Relaxed point defects in Mg2Ge3O8 (P4332)

Each is one defect in a periodic cell, named by the atoms that it adds and removes. Nearby atoms may have rearranged, and its site needn't be the most stable one. Unless it was free, the lattice is the bulk crystal's, which may come from another functional.

One O vacancy (Ge24Mg16O63), relaxed in r2SCAN:
103
Lattice="-8.25 -8.25 0 0 8.25 8.25 -8.25 0 -8.25" pbc="T T T"
Mg -14.434 -6.204 -6.257
Mg -10.28 -2.024 -6.126
Ge -8.725 1.079 -5.44
O -11.527 -3.334 -5.287
Ge -13.422 -3.081 -5.16
O -13.342 -5.076 -5.064
Ge -11.34 -5.142 -5.144
O -9.324 -0.757 -4.937
Mg -8.26 -4.09 -4.153
Mg -4.147 -0.045 -4.102
O -11.627 -5.324 -3.26
O -13.587 -3.275 -3.349
O -5.473 1.19 -3.307
Ge -13.43 -5.145 -3.097
Ge -9.229 -0.969 -3.14
O -9.11 -2.788 -2.957
O -8.991 0.944 -3.048
O -7.142 2.943 -2.969
O -11.109 -0.799 -2.87
O -7.297 -0.807 -2.916
Ge -7.17 0.974 -2.753
Mg -6.118 -2.119 -2.091
Mg -14.408 -2.026 -2.086
Mg -10.291 2.066 -2.067
Mg -10.349 -6.177 -2.026
O -5.337 3.252 -1.282
O -9.104 -4.888 -1.235
Ge -7.215 -5.157 -1.061
Ge -9.277 -3.078 -1.071
O -9.341 -1.108 -1.121
Ge -11.319 -1.006 -1.064
O -9.08 3.333 -1.142
O -7.303 -3.193 -0.954
Ge -3.111 -1.042 -1.036
O -7.259 1.293 -0.982
Ge -9.287 5.149 -1.015
O -11.087 -2.894 -0.941
O -13.131 -1.164 -0.874
O -4.916 -1.218 -0.864
Ge -7.202 3.141 -0.947
O -7.301 5.086 -0.926
O -2.987 0.827 -0.802
O -11.175 0.875 -0.775
Mg -12.324 -4.128 -0.046
Mg -12.349 4.097 -0.025
Mg -8.249 -0.017 0.11
O -7.079 -4.995 0.757
O -9.041 -2.957 0.83
O -7.064 3.32 0.842
O -6.978 -1.246 0.903
O -3.206 -0.965 0.939
O -11.406 -0.944 0.929
O -9.027 5.339 0.878
O -6.943 7.067 0.886
Ge -7.24 -3.116 1.037
Ge -13.373 -1.043 1.021
Ge -5.173 -1.031 1.022
Ge -11.333 1.042 1.032
Ge -3.118 1.03 1.028
O -5.253 -3.028 1.128
O -5.034 0.769 1.097
O -3.213 2.85 1.136
Ge -7.221 5.197 1.082
O -5.226 5.251 1.105
O -13.216 0.768 1.188
O -1.225 0.851 1.165
O -11.505 2.847 1.225
O -9.463 0.906 1.306
Mg -6.195 2.021 2.039
Mg -10.29 -2.115 2.085
O -7.063 -3.275 2.846
O -5.023 -1.279 2.919
O -3.143 1.138 2.904
O -3.224 4.835 2.93
O -7.014 5.056 2.875
O -4.952 6.94 2.906
O -11.263 1.122 3.02
Ge -3.037 2.999 3.049
Ge -9.289 1.033 3.114
Ge -5.1 5.124 3.094
O -1.217 2.839 3.208
O -5.072 3.18 3.17
O -9.437 -0.866 3.339
O -7.477 1.172 3.267
O -9.538 2.925 3.267
Mg -4.124 0.006 4.114
Mg -0.036 4.113 4.122
O -5.234 4.955 4.902
O -5.405 1.193 5.004
O -3.309 2.886 4.953
Ge -9.289 -1.061 5.144
O -9.205 0.932 5.069
Ge -7.208 1.022 5.142
Ge -5.112 3.07 5.142
O -7.115 3.009 5.226
O -7.403 -0.787 5.307
O -0.877 5.381 5.341
O -2.925 7.337 5.4
O -7.359 1.286 7.018
O -5.32 3.238 6.954
O -1.125 7.112 7.115
O -2.839 5.314 7.366
Mg -8.208 0 8.202
